Relaxed structures from a DFT study of the etch step (*N)2(*NH)Si(NH2) + HF(g) → (*N)(*NH)SiF(NH2) + *NH (HF breaking the Si-N back bond (to *N), with a neighbouring group of the surface as the proton's relay) on β-Si3N4(0001) with 6.0 NH2 and 6.0 NH per nm²

They can include metastable forms and reference structures, such as a clean host or a free molecule. Learned potentials proposed many of the starting structures, and made any amorphous part.

A slab (FH46N69Si45), relaxed in r2SCAN+rVV10 with the first 60 atoms held:
161
Lattice="13.1581 0 0 -6.5791 11.3953 0 0 0 25" pbc="T T F"
H 10.907 0.976 6
H 6.859 1.361 6
H 1.971 1.461 6
H 4.328 4.775 6
H 0.28 5.159 6
H 8.55 5.26 6
H -2.251 8.573 6
H 6.859 8.958 6
H 1.971 9.058 6
H 4.546 1.866 6.36
H -0.657 2.727 6.36
H 9.269 3.005 6.359
H -2.033 5.664 6.36
H 5.922 6.525 6.36
H 2.689 6.803 6.359
H 4.546 9.463 6.36
H -0.657 10.323 6.36
H -3.89 10.602 6.359
N 8.772 0 7.197
Si 10.487 0.212 7.197
Si 7.731 1.379 7.197
Si 1.52 2.207 7.197
N -0.203 2.392 7.197
N 4.609 2.426 7.197
N 8.752 2.779 7.197
N 2.193 3.798 7.197
Si 3.908 4.011 7.197
Si 1.152 5.177 7.197
Si 8.099 6.006 7.197
N -1.97 6.225 7.197
N 6.376 6.191 7.197
N 2.173 6.577 7.197
N -4.386 7.597 7.197
Si -2.672 7.809 7.197
Si 7.731 8.975 7.197
Si 1.52 9.804 7.197
N -0.203 9.989 7.197
N 4.609 10.023 7.197
N -4.406 10.375 7.197
N 4.386 0 8.649
N 10.985 1.02 8.649
N 1.97 1.372 8.649
N 6.783 1.406 8.649
Si 5.059 1.591 8.649
Si -1.152 2.42 8.649
Si 9.251 3.586 8.649
N -2.193 3.799 8.649
N 4.406 4.818 8.649
N 0.203 5.205 8.649
N 8.549 5.171 8.649
Si -1.52 5.389 8.649
Si 5.427 6.218 8.649
Si 2.672 7.384 8.649
N 4.386 7.597 8.649
N -2.173 8.617 8.649
N 1.97 8.969 8.649
N 6.782 9.003 8.649
Si 5.059 9.188 8.649
Si -1.152 10.017 8.649
Si -3.908 11.183 8.649
N 8.772 0.002 10.128
Si 10.492 0.202 10.102
Si 7.738 1.391 10.101
Si 1.505 2.207 10.103
N -0.219 2.392 10.095
N 4.618 2.413 10.096
N 8.757 2.794 10.095
N 2.196 3.797 10.131
Si 3.915 3.999 10.1
Si 1.157 5.186 10.103
Si 8.085 6.005 10.102
N -1.963 6.21 10.094
N 6.359 6.191 10.095
N 2.183 6.588 10.096
N 8.771 7.595 10.13
Si -2.666 7.796 10.101
Si 7.739 8.986 10.101
Si 1.507 9.806 10.103
N -0.218 9.986 10.094
N 4.619 10.013 10.093
N -4.398 10.388 10.094
N 10.99 1.003 11.555
N 1.949 1.374 11.557
N 6.794 1.418 11.556
Si 5.076 1.577 11.552
Si -1.166 2.41 11.558
Si 9.241 3.6 11.559
N 10.959 3.798 11.647
N 4.419 4.802 11.562
N 0.214 5.206 11.555
N 8.518 5.171 11.561
Si -1.505 5.383 11.555
Si 5.416 6.218 11.554
Si 2.668 7.405 11.552
N 4.388 7.604 11.643
N -2.171 8.595 11.556
N 1.959 8.979 11.555
N 6.798 9.019 11.556
Si 5.078 9.191 11.554
Si -1.162 9.997 11.556
Si -3.912 11.197 11.556
N -2.193 11.388 11.645
N -0.164 2.423 12.942
N 4.546 2.432 12.936
N 8.748 2.72 12.939
N -2.024 6.246 12.935
N 2.168 6.521 12.917
N -0.157 10.001 12.937
N 4.569 10.053 12.938
N -4.402 10.326 12.942
Si 10.477 0.228 13.019
Si 7.724 1.353 13.018
Si 1.528 2.207 13.02
Si 3.88 4.002 12.995
Si 1.137 5.167 13.026
Si 8.112 6.01 13.023
N 6.409 6.239 12.952
Si -2.683 7.82 13.02
Si 7.726 8.966 13.019
Si 1.537 9.797 13.028
N 2.188 3.797 13.17
N 8.768 7.598 13.181
N 2.195 11.39 13.177
H 4.098 1.795 13.596
H 9.508 2.672 13.619
H -0.495 3.099 13.63
H -2.432 5.613 13.622
H 6.117 6.988 13.585
H 4.149 9.416 13.615
H -3.643 10.276 13.621
H -0.502 10.664 13.63
H 2.711 6.715 13.749
H 5.374 5.198 14.313
N 10.908 1.132 14.425
N 6.718 1.271 14.419
N 2.098 1.388 14.432
N 0.157 5.107 14.443
N 8.665 5.172 14.426
N -2.245 8.72 14.428
N 6.719 8.883 14.42
N 2.105 9.003 14.445
H 6.026 1.993 14.546
N 4.457 4.778 14.484
H -0.525 5.85 14.524
H 1.792 0.435 14.568
H 11.884 1.347 14.571
H 8.371 4.215 14.551
H -1.263 8.906 14.574
H 6.045 9.622 14.563
H 1.809 8.084 14.737
H 4.584 4.049 15.182
H 3.558 5.653 15.215
H 2.245 9.599 15.246
H 10.462 0.831 15.28
H 7.194 1.046 15.281
H 2 1.929 15.28
H 0.735 5.081 15.277
H 8.611 5.697 15.287
H -2.685 8.4 15.279
H 7.197 8.644 15.277
F 2.877 6.218 15.743

A slab (FH46N69Si45), relaxed in r2SCAN+rVV10 with the first 60 atoms held:
161
Lattice="13.1581 0 0 -6.5791 11.3953 0 0 0 25" pbc="T T F"
H 10.907 0.976 6
H 6.859 1.361 6
H 1.971 1.461 6
H 4.328 4.775 6
H 0.28 5.159 6
H 8.55 5.26 6
H -2.251 8.573 6
H 6.859 8.958 6
H 1.971 9.058 6
H 4.546 1.866 6.36
H -0.657 2.727 6.36
H 9.269 3.005 6.359
H -2.033 5.664 6.36
H 5.922 6.525 6.36
H 2.689 6.803 6.359
H 4.546 9.463 6.36
H -0.657 10.323 6.36
H -3.89 10.602 6.359
N 8.772 0 7.197
Si 10.487 0.212 7.197
Si 7.731 1.379 7.197
Si 1.52 2.207 7.197
N -0.203 2.392 7.197
N 4.609 2.426 7.197
N 8.752 2.779 7.197
N 2.193 3.798 7.197
Si 3.908 4.011 7.197
Si 1.152 5.177 7.197
Si 8.099 6.006 7.197
N -1.97 6.225 7.197
N 6.376 6.191 7.197
N 2.173 6.577 7.197
N -4.386 7.597 7.197
Si -2.672 7.809 7.197
Si 7.731 8.975 7.197
Si 1.52 9.804 7.197
N -0.203 9.989 7.197
N 4.609 10.023 7.197
N -4.406 10.375 7.197
N 4.386 0 8.649
N 10.985 1.02 8.649
N 1.97 1.372 8.649
N 6.783 1.406 8.649
Si 5.059 1.591 8.649
Si -1.152 2.42 8.649
Si 9.251 3.586 8.649
N -2.193 3.799 8.649
N 4.406 4.818 8.649
N 0.203 5.205 8.649
N 8.549 5.171 8.649
Si -1.52 5.389 8.649
Si 5.427 6.218 8.649
Si 2.672 7.384 8.649
N 4.386 7.597 8.649
N -2.173 8.617 8.649
N 1.97 8.969 8.649
N 6.782 9.003 8.649
Si 5.059 9.188 8.649
Si -1.152 10.017 8.649
Si -3.908 11.183 8.649
N 8.77 -0.001 10.125
Si 10.491 0.201 10.107
Si 7.737 1.389 10.101
Si 1.506 2.207 10.104
N -0.22 2.392 10.099
N 4.617 2.412 10.096
N 8.757 2.793 10.094
N 2.192 3.8 10.134
Si 3.915 3.998 10.103
Si 1.16 5.189 10.098
Si 8.086 6.008 10.101
N -1.961 6.21 10.096
N 6.361 6.187 10.093
N 2.18 6.591 10.094
N -4.383 7.597 10.127
Si -2.663 7.797 10.102
Si 7.742 8.987 10.1
Si 1.505 9.805 10.101
N -0.22 9.987 10.095
N 4.619 10.012 10.091
N -4.397 10.391 10.096
Si 2.676 7.408 11.548
Si 5.083 9.184 11.548
N 10.977 1 11.564
N 1.963 1.385 11.559
N 6.796 1.423 11.557
Si 5.076 1.586 11.558
Si -1.171 2.399 11.558
Si 9.242 3.604 11.551
N 10.961 3.796 11.645
N 4.411 4.798 11.559
N 0.213 5.221 11.559
N 8.532 5.179 11.556
Si -1.511 5.38 11.555
Si 5.417 6.205 11.554
N 4.393 7.597 11.637
N -2.164 8.593 11.559
N 1.953 8.973 11.553
N 6.802 9.011 11.553
Si -1.16 10.002 11.559
Si -3.91 11.202 11.557
N -2.19 11.393 11.651
N -0.157 2.412 12.927
N 4.56 2.448 12.942
N 8.746 2.732 12.937
N -2.016 6.24 12.948
N 6.417 6.218 12.939
N 2.198 6.522 12.929
N -0.152 10.008 12.939
N 4.58 10.047 12.923
N -4.404 10.324 12.937
Si 10.483 0.21 13.044
Si 7.726 1.36 13.019
Si 1.529 2.204 13.027
Si 3.901 4.021 13.023
Si 1.171 5.164 12.99
Si 8.111 6.008 13.021
Si -2.682 7.821 13.022
Si 7.724 8.962 13.02
Si 1.547 9.807 13.02
N 8.772 0.003 13.168
N 2.19 3.798 13.191
N -4.385 7.596 13.182
H 4.148 1.817 13.628
H 9.47 2.783 13.646
H -2.457 5.607 13.619
H 2.963 6.469 13.602
H 6.08 6.901 13.617
H 4.216 9.419 13.637
H -3.653 10.287 13.626
H -0.49 10.686 13.622
H -0.616 2.792 13.751
N 6.733 1.29 14.429
N 2.077 1.382 14.443
N 4.334 4.925 14.433
N 8.67 5.182 14.428
H -0.453 6.091 14.358
N -2.235 8.716 14.428
N 6.727 8.892 14.43
N 2.119 8.988 14.423
N 10.948 0.905 14.532
N 0.203 5.317 14.474
H 1.759 0.431 14.564
H 6.066 2.03 14.586
H 8.33 4.25 14.61
H 5.313 5.143 14.557
H 1.83 8.04 14.602
H -1.261 8.946 14.558
H 6.084 9.654 14.595
H 11.875 1.253 14.71
H -0.588 4.271 15.027
H 10.285 1.374 15.126
H 0.837 5.545 15.236
H 7.205 1.019 15.28
H 1.947 1.915 15.293
H 3.928 4.569 15.288
H 8.703 5.735 15.272
H -2.668 8.414 15.288
H 7.22 8.643 15.275
H 2.193 9.541 15.264
F -1.158 3.506 15.441

A slab (FH46N69Si45), relaxed in r2SCAN+rVV10 with the first 60 atoms held:
161
Lattice="13.1581 0 0 -6.5791 11.3953 0 0 0 25" pbc="T T F"
H 10.907 0.976 6
H 6.859 1.361 6
H 1.971 1.461 6
H 4.328 4.775 6
H 0.28 5.159 6
H 8.55 5.26 6
H -2.251 8.573 6
H 6.859 8.958 6
H 1.971 9.058 6
H 4.546 1.866 6.36
H -0.657 2.727 6.36
H 9.269 3.005 6.359
H -2.033 5.664 6.36
H 5.922 6.525 6.36
H 2.689 6.803 6.359
H 4.546 9.463 6.36
H -0.657 10.323 6.36
H -3.89 10.602 6.359
N 8.772 0 7.197
Si 10.487 0.212 7.197
Si 7.731 1.379 7.197
Si 1.52 2.207 7.197
N -0.203 2.392 7.197
N 4.609 2.426 7.197
N 8.752 2.779 7.197
N 2.193 3.798 7.197
Si 3.908 4.011 7.197
Si 1.152 5.177 7.197
Si 8.099 6.006 7.197
N -1.97 6.225 7.197
N 6.376 6.191 7.197
N 2.173 6.577 7.197
N -4.386 7.597 7.197
Si -2.672 7.809 7.197
Si 7.731 8.975 7.197
Si 1.52 9.804 7.197
N -0.203 9.989 7.197
N 4.609 10.023 7.197
N -4.406 10.375 7.197
N 4.386 0 8.649
N 10.985 1.02 8.649
N 1.97 1.372 8.649
N 6.783 1.406 8.649
Si 5.059 1.591 8.649
Si -1.152 2.42 8.649
Si 9.251 3.586 8.649
N -2.193 3.799 8.649
N 4.406 4.818 8.649
N 0.203 5.205 8.649
N 8.549 5.171 8.649
Si -1.52 5.389 8.649
Si 5.427 6.218 8.649
Si 2.672 7.384 8.649
N 4.386 7.597 8.649
N -2.173 8.617 8.649
N 1.97 8.969 8.649
N 6.782 9.003 8.649
Si 5.059 9.188 8.649
Si -1.152 10.017 8.649
Si -3.908 11.183 8.649
N 8.774 -0.001 10.127
Si 10.494 0.2 10.101
Si 7.739 1.388 10.103
Si 1.506 2.207 10.1
N -0.219 2.391 10.096
N 4.614 2.413 10.096
N 8.757 2.793 10.094
N 2.191 3.797 10.131
Si 3.913 4.001 10.103
Si 1.159 5.19 10.103
Si 8.084 6.008 10.101
N -1.963 6.212 10.094
N 6.36 6.192 10.094
N 2.182 6.591 10.096
N -4.387 7.599 10.13
Si -2.666 7.797 10.101
Si 7.737 8.988 10.102
Si 1.508 9.804 10.101
N -0.217 9.985 10.093
N 4.62 10.012 10.095
N -4.397 10.389 10.095
N 10.989 1.005 11.555
N 1.95 1.369 11.562
N 6.797 1.41 11.555
Si 5.079 1.583 11.553
Si -1.172 2.413 11.552
Si 9.239 3.605 11.556
N 10.959 3.802 11.645
N 4.401 4.81 11.554
N 0.215 5.222 11.557
N 8.53 5.18 11.556
Si -1.505 5.386 11.556
Si 5.414 6.209 11.555
Si 2.671 7.401 11.558
N 4.389 7.602 11.648
N -2.168 8.596 11.556
N 1.953 8.973 11.555
N 6.799 9.029 11.561
Si 5.076 9.189 11.559
Si -1.159 9.999 11.554
Si -3.902 11.193 11.554
N -2.188 11.39 11.643
N -0.166 2.443 12.936
N 4.564 2.459 12.916
N 8.739 2.733 12.936
N -2.016 6.246 12.942
N 6.42 6.225 12.935
N 2.181 6.527 12.942
N -0.158 10.008 12.938
N 4.561 10.056 12.94
Si 10.468 0.232 13.018
Si 7.716 1.368 13.028
Si 1.527 2.236 12.994
Si 3.906 4.028 13.026
Si 1.147 5.17 13.02
Si 8.113 6.01 13.02
Si -2.678 7.818 13.02
Si 7.727 8.962 13.023
Si 1.538 9.805 13.019
N -4.381 10.323 12.952
N 8.766 0.001 13.177
N 2.195 3.803 13.17
N -4.384 7.6 13.181
H 9.485 2.702 13.631
H -0.494 3.149 13.596
H -2.438 5.614 13.621
H 2.932 6.476 13.631
H 6.076 6.893 13.624
H 4.14 9.423 13.619
H -3.587 10.202 13.586
H -0.5 10.689 13.615
H 4.467 1.896 13.753
H 1.806 0.344 14.316
N 10.899 1.144 14.42
N 6.746 1.274 14.445
N 4.344 4.903 14.445
N 0.152 5.086 14.431
N 8.674 5.181 14.429
N -2.245 8.731 14.42
N 6.726 8.902 14.427
N 2.106 8.98 14.426
N 1.909 1.349 14.484
H 11.871 1.381 14.548
H 5.328 5.12 14.529
H 8.343 4.239 14.577
H -0.522 5.828 14.565
H 1.803 8.028 14.572
H -1.269 8.945 14.564
H 6.043 9.635 14.552
H 6.098 1.988 14.741
H 7.183 0.841 15.244
H 1.219 1.611 15.184
H 3.116 1.675 15.205
H 10.464 0.847 15.281
H 4.031 4.411 15.275
H 0.668 4.904 15.281
H 8.619 5.725 15.279
H -2.694 8.44 15.277
H 7.208 8.688 15.288
H 2.068 9.517 15.28
F 3.954 1.975 15.731

A slab (FH46N69Si45), relaxed in r2SCAN+rVV10 with the first 60 atoms held:
161
Lattice="13.1581 0 0 -6.5791 11.3953 0 0 0 25" pbc="T T F"
H 10.907 0.976 6
H 6.859 1.361 6
H 1.971 1.461 6
H 4.328 4.775 6
H 0.28 5.159 6
H 8.55 5.26 6
H -2.251 8.573 6
H 6.859 8.958 6
H 1.971 9.058 6
H 4.546 1.866 6.36
H -0.657 2.727 6.36
H 9.269 3.005 6.359
H -2.033 5.664 6.36
H 5.922 6.525 6.36
H 2.689 6.803 6.359
H 4.546 9.463 6.36
H -0.657 10.323 6.36
H -3.89 10.602 6.359
N 8.772 0 7.197
Si 10.487 0.212 7.197
Si 7.731 1.379 7.197
Si 1.52 2.207 7.197
N -0.203 2.392 7.197
N 4.609 2.426 7.197
N 8.752 2.779 7.197
N 2.193 3.798 7.197
Si 3.908 4.011 7.197
Si 1.152 5.177 7.197
Si 8.099 6.006 7.197
N -1.97 6.225 7.197
N 6.376 6.191 7.197
N 2.173 6.577 7.197
N -4.386 7.597 7.197
Si -2.672 7.809 7.197
Si 7.731 8.975 7.197
Si 1.52 9.804 7.197
N -0.203 9.989 7.197
N 4.609 10.023 7.197
N -4.406 10.375 7.197
N 4.386 0 8.649
N 10.985 1.02 8.649
N 1.97 1.372 8.649
N 6.783 1.406 8.649
Si 5.059 1.591 8.649
Si -1.152 2.42 8.649
Si 9.251 3.586 8.649
N -2.193 3.799 8.649
N 4.406 4.818 8.649
N 0.203 5.205 8.649
N 8.549 5.171 8.649
Si -1.52 5.389 8.649
Si 5.427 6.218 8.649
Si 2.672 7.384 8.649
N 4.386 7.597 8.649
N -2.173 8.617 8.649
N 1.97 8.969 8.649
N 6.782 9.003 8.649
Si 5.059 9.188 8.649
Si -1.152 10.017 8.649
Si -3.908 11.183 8.649
N 8.777 0.009 10.138
Si 10.502 0.21 10.114
Si 7.737 1.395 10.102
Si 1.51 2.215 10.083
N -0.212 2.397 10.107
N 4.632 2.423 10.093
N 8.763 2.791 10.095
Si 3.913 4.001 10.11
Si 1.157 5.195 10.111
Si 8.08 5.994 10.106
N -1.962 6.209 10.091
N 6.351 6.164 10.103
N 2.181 6.595 10.092
N 8.77 7.582 10.129
Si -2.668 7.793 10.1
Si 7.74 8.972 10.098
Si 1.511 9.813 10.099
N -0.215 9.988 10.095
N 4.622 10.016 10.095
N -4.393 10.364 10.083
N 2.192 3.805 10.154
N 2.03 1.343 11.438
Si 5.069 1.58 11.549
Si 2.688 7.419 11.535
N 1.965 8.984 11.549
Si -3.899 11.163 11.54
N 11.01 1.005 11.581
N 6.791 1.433 11.561
Si -1.121 2.407 11.585
Si 9.26 3.596 11.554
N -2.18 3.789 11.642
N 4.367 4.796 11.588
N 0.214 5.244 11.573
N 8.532 5.164 11.559
Si -1.514 5.383 11.554
Si 5.406 6.191 11.567
N 4.401 7.599 11.633
N -2.169 8.594 11.554
N 6.802 8.999 11.551
Si 5.09 9.184 11.55
Si -1.155 9.993 11.56
N -2.177 11.382 11.66
H 2.501 1.97 12.077
N 4.462 2.441 12.909
N 8.762 2.72 12.937
N -2.056 6.246 12.92
N 6.417 6.202 12.943
N 2.223 6.55 12.917
N -0.146 9.995 12.94
N 4.576 10.042 12.937
N -4.422 10.317 12.92
Si 10.484 0.21 13.035
Si 7.726 1.362 13.015
Si 1.117 5.268 13.048
Si 8.114 6.001 13.02
Si -2.699 7.83 13.019
Si 7.719 8.962 13.023
Si 1.548 9.802 13.018
N -0.251 2.423 13.078
Si 3.829 4.027 13.06
N 8.771 0.001 13.18
N 8.759 7.591 13.187
N 2.11 3.871 13.363
H 4.14 1.791 13.618
H 9.499 2.708 13.638
H -2.456 5.614 13.612
H 2.976 6.507 13.601
H 6.082 6.883 13.625
H 4.191 9.405 13.632
H -0.504 10.653 13.631
H -1.017 2.555 13.743
H -3.805 10.452 13.713
Si 1.15 2.604 14.023
F 2.158 1.368 14.254
N 6.705 1.318 14.411
N 8.669 5.167 14.432
H -0.584 6.123 14.409
N -2.227 8.693 14.437
N 6.721 8.884 14.435
N 2.113 8.978 14.429
N 10.88 1.044 14.507
H 6.064 2.088 14.541
N 4.363 4.895 14.45
N 0.128 5.406 14.462
H 8.331 4.226 14.577
H 5.348 5.092 14.552
H 1.795 8.03 14.574
H -1.244 8.877 14.576
H 6.098 9.662 14.594
H 11.824 1.055 14.871
H 10.232 0.836 15.254
H 7.172 1.085 15.276
H 3.925 4.639 15.322
H 0.687 5.513 15.3
H 8.614 5.712 15.281
H -2.675 8.39 15.289
H 7.239 8.664 15.275
H 2.06 9.52 15.28
N 0.557 2.696 15.636
H -0.013 3.482 15.903
H 1.142 2.371 16.388

A slab (FH46N69Si45), relaxed in r2SCAN+rVV10 with the first 60 atoms held:
161
Lattice="13.1581 0 0 -6.5791 11.3953 0 0 0 25" pbc="T T F"
H 10.907 0.976 6
H 6.859 1.361 6
H 1.971 1.461 6
H 4.328 4.775 6
H 0.28 5.159 6
H 8.55 5.26 6
H -2.251 8.573 6
H 6.859 8.958 6
H 1.971 9.058 6
H 4.546 1.866 6.36
H -0.657 2.727 6.36
H 9.269 3.005 6.359
H -2.033 5.664 6.36
H 5.922 6.525 6.36
H 2.689 6.803 6.359
H 4.546 9.463 6.36
H -0.657 10.323 6.36
H -3.89 10.602 6.359
N 8.772 0 7.197
Si 10.487 0.212 7.197
Si 7.731 1.379 7.197
Si 1.52 2.207 7.197
N -0.203 2.392 7.197
N 4.609 2.426 7.197
N 8.752 2.779 7.197
N 2.193 3.798 7.197
Si 3.908 4.011 7.197
Si 1.152 5.177 7.197
Si 8.099 6.006 7.197
N -1.97 6.225 7.197
N 6.376 6.191 7.197
N 2.173 6.577 7.197
N -4.386 7.597 7.197
Si -2.672 7.809 7.197
Si 7.731 8.975 7.197
Si 1.52 9.804 7.197
N -0.203 9.989 7.197
N 4.609 10.023 7.197
N -4.406 10.375 7.197
N 4.386 0 8.649
N 10.985 1.02 8.649
N 1.97 1.372 8.649
N 6.783 1.406 8.649
Si 5.059 1.591 8.649
Si -1.152 2.42 8.649
Si 9.251 3.586 8.649
N -2.193 3.799 8.649
N 4.406 4.818 8.649
N 0.203 5.205 8.649
N 8.549 5.171 8.649
Si -1.52 5.389 8.649
Si 5.427 6.218 8.649
Si 2.672 7.384 8.649
N 4.386 7.597 8.649
N -2.173 8.617 8.649
N 1.97 8.969 8.649
N 6.782 9.003 8.649
Si 5.059 9.188 8.649
Si -1.152 10.017 8.649
Si -3.908 11.183 8.649
N 8.773 0.014 10.138
Si 10.498 0.214 10.114
Si 7.731 1.4 10.106
Si 1.507 2.212 10.095
N -0.218 2.416 10.112
N 4.6 2.413 10.091
N 8.762 2.794 10.098
N 2.186 3.804 10.148
Si 3.904 4.002 10.109
Si 1.155 5.195 10.113
Si 8.077 5.99 10.106
N -1.963 6.212 10.091
N 6.35 6.164 10.102
N 2.179 6.596 10.093
N 8.769 7.573 10.13
Si -2.672 7.797 10.098
Si 7.746 8.964 10.092
Si 1.51 9.816 10.097
N -0.214 9.99 10.092
N 4.62 10.02 10.093
N -4.348 10.319 10.067
N 1.915 1.274 11.455
Si 2.687 7.426 11.534
N 1.964 8.991 11.548
N 6.803 9.008 11.544
Si 5.091 9.186 11.545
Si -3.888 11.147 11.524
N 11.004 1.015 11.581
N 6.778 1.449 11.56
Si 5.049 1.595 11.558
Si -1.14 2.428 11.579
Si 9.251 3.602 11.558
N 4.365 4.797 11.583
N 0.21 5.25 11.577
N 8.526 5.167 11.562
Si -1.516 5.396 11.556
Si 5.402 6.191 11.564
N 4.401 7.603 11.628
N -2.174 8.602 11.552
Si -1.159 10 11.552
N -2.183 11.391 11.64
N -2.188 3.803 11.652
H 1.106 1.169 12.061
N 4.457 2.44 12.926
N 8.756 2.723 12.94
N 6.415 6.21 12.938
N -2.061 6.258 12.919
N 2.221 6.572 12.921
N -0.154 10.007 12.934
N 4.578 10.048 12.932
N -4.443 10.339 12.917
Si 10.472 0.209 13.029
Si 7.712 1.369 13.016
Si 3.816 4.021 13.049
Si 8.11 6.01 13.019
Si -2.702 7.841 13.019
Si 7.714 8.969 13.02
Si 1.54 9.809 13.016
N -0.22 2.37 13.053
Si 1.112 5.295 13.054
N 8.763 0.009 13.173
N 8.757 7.602 13.184
N 2.101 3.905 13.372
H 3.981 1.782 13.534
H 9.485 2.736 13.648
H -2.452 5.624 13.615
H 2.983 6.506 13.594
H 6.07 6.878 13.627
H 4.191 9.412 13.627
H -0.505 10.671 13.623
H -0.982 2.309 13.736
H -3.839 10.493 13.716
Si 1.166 2.634 14.021
F 2.166 1.397 14.287
N 6.689 1.311 14.404
N 4.353 4.914 14.43
N 8.661 5.177 14.434
H -0.59 6.155 14.417
N -2.233 8.707 14.434
N 6.719 8.89 14.433
N 2.107 8.993 14.43
N 10.892 1.028 14.506
H 5.973 2.019 14.486
H 5.344 5.077 14.536
N 0.116 5.432 14.462
H 8.302 4.245 14.585
H 1.806 8.041 14.574
H -1.253 8.902 14.574
H 6.089 9.661 14.598
H 11.811 0.94 14.921
H 10.191 0.931 15.226
H 7.138 1.12 15.288
H 3.919 4.646 15.301
H 0.67 5.517 15.306
H 8.61 5.728 15.28
H -2.685 8.414 15.288
H 7.232 8.657 15.272
H 2.047 9.537 15.279
N 0.527 2.716 15.618
H -0.066 3.494 15.859
H 1.109 2.424 16.386

A slab (FH46N69Si45), relaxed in r2SCAN+rVV10 with the first 60 atoms held:
161
Lattice="13.1581 0 0 -6.5791 11.3953 0 0 0 25" pbc="T T F"
H 10.907 0.976 6
H 6.859 1.361 6
H 1.971 1.461 6
H 4.328 4.775 6
H 0.28 5.159 6
H 8.55 5.26 6
H -2.251 8.573 6
H 6.859 8.958 6
H 1.971 9.058 6
H 4.546 1.866 6.36
H -0.657 2.727 6.36
H 9.269 3.005 6.359
H -2.033 5.664 6.36
H 5.922 6.525 6.36
H 2.689 6.803 6.359
H 4.546 9.463 6.36
H -0.657 10.323 6.36
H -3.89 10.602 6.359
N 8.772 0 7.197
Si 10.487 0.212 7.197
Si 7.731 1.379 7.197
Si 1.52 2.207 7.197
N -0.203 2.392 7.197
N 4.609 2.426 7.197
N 8.752 2.779 7.197
N 2.193 3.798 7.197
Si 3.908 4.011 7.197
Si 1.152 5.177 7.197
Si 8.099 6.006 7.197
N -1.97 6.225 7.197
N 6.376 6.191 7.197
N 2.173 6.577 7.197
N -4.386 7.597 7.197
Si -2.672 7.809 7.197
Si 7.731 8.975 7.197
Si 1.52 9.804 7.197
N -0.203 9.989 7.197
N 4.609 10.023 7.197
N -4.406 10.375 7.197
N 4.386 0 8.649
N 10.985 1.02 8.649
N 1.97 1.372 8.649
N 6.783 1.406 8.649
Si 5.059 1.591 8.649
Si -1.152 2.42 8.649
Si 9.251 3.586 8.649
N -2.193 3.799 8.649
N 4.406 4.818 8.649
N 0.203 5.205 8.649
N 8.549 5.171 8.649
Si -1.52 5.389 8.649
Si 5.427 6.218 8.649
Si 2.672 7.384 8.649
N 4.386 7.597 8.649
N -2.173 8.617 8.649
N 1.97 8.969 8.649
N 6.782 9.003 8.649
Si 5.059 9.188 8.649
Si -1.152 10.017 8.649
Si -3.908 11.183 8.649
N 8.781 0.01 10.14
Si 10.506 0.211 10.117
Si 7.738 1.395 10.102
Si 1.509 2.214 10.082
N -0.214 2.397 10.113
N 4.633 2.423 10.093
N 8.765 2.79 10.095
N 2.193 3.802 10.144
Si 3.912 4 10.106
Si 1.158 5.191 10.106
Si 8.079 5.994 10.106
N -1.964 6.21 10.088
N 6.35 6.166 10.104
N 2.18 6.594 10.094
N 8.769 7.582 10.13
Si -2.67 7.794 10.099
Si 7.738 8.971 10.099
Si 1.512 9.814 10.1
N -0.214 9.99 10.094
N 4.621 10.015 10.097
N -4.394 10.362 10.082
N 2.033 1.341 11.435
Si 5.07 1.581 11.549
Si -1.512 5.387 11.549
Si 2.677 7.415 11.543
N 6.796 8.994 11.55
Si -3.898 11.161 11.539
N 11.017 1.005 11.59
N 6.792 1.432 11.56
Si -1.118 2.413 11.597
Si 9.26 3.597 11.553
N -2.18 3.792 11.646
N 4.363 4.798 11.583
N 0.213 5.233 11.559
N 8.529 5.162 11.557
Si 5.403 6.189 11.569
N 4.392 7.594 11.642
N -2.173 8.599 11.55
N 1.964 8.985 11.551
Si 5.085 9.178 11.551
Si -1.156 9.993 11.559
N -2.177 11.383 11.661
H 2.507 1.971 12.069
N 4.471 2.445 12.911
N 8.762 2.719 12.936
N 6.414 6.191 12.946
N -2.066 6.253 12.905
N 2.184 6.567 12.935
N -0.15 9.991 12.942
N 4.574 10.038 12.94
N -4.423 10.309 12.914
Si 10.478 0.203 13.035
Si 7.724 1.362 13.015
Si 1.112 5.26 13.044
Si 8.112 5.997 13.019
Si -2.705 7.833 13.014
Si 7.714 8.958 13.022
Si 1.544 9.798 13.023
N -0.252 2.444 13.108
Si 3.828 4.029 13.053
N 8.767 0 13.179
N 8.754 7.589 13.186
N 2.107 3.854 13.304
H 4.165 1.798 13.629
H 9.489 2.726 13.645
H -2.456 5.631 13.61
H 2.93 6.526 13.626
H 6.077 6.867 13.631
H 4.18 9.4 13.63
H -0.508 10.648 13.632
H -3.806 10.441 13.707
H -1.018 2.443 13.785
Si 1.182 2.603 14.015
F 2.126 1.32 14.231
N 6.707 1.319 14.413
N 4.327 4.897 14.45
N 8.673 5.164 14.433
H -0.304 6.384 14.428
N -2.234 8.695 14.434
N 6.717 8.878 14.434
N 2.115 8.991 14.441
N 10.885 1.027 14.513
N 0.188 5.498 14.494
H 6.074 2.093 14.557
H 8.316 4.232 14.585
H 5.303 5.099 14.603
H 1.808 8.048 14.627
H -1.255 8.892 14.572
H 6.079 9.644 14.591
H -0.548 4.818 14.652
H 11.815 0.956 14.905
H 10.204 0.876 15.244
H 7.166 1.06 15.275
H 3.814 4.723 15.3
H 8.614 5.717 15.278
H -2.675 8.38 15.287
H 7.232 8.659 15.275
H 2.101 9.555 15.278
N 0.686 2.816 15.655
H 0.565 3.762 15.988
H 1.217 2.283 16.328
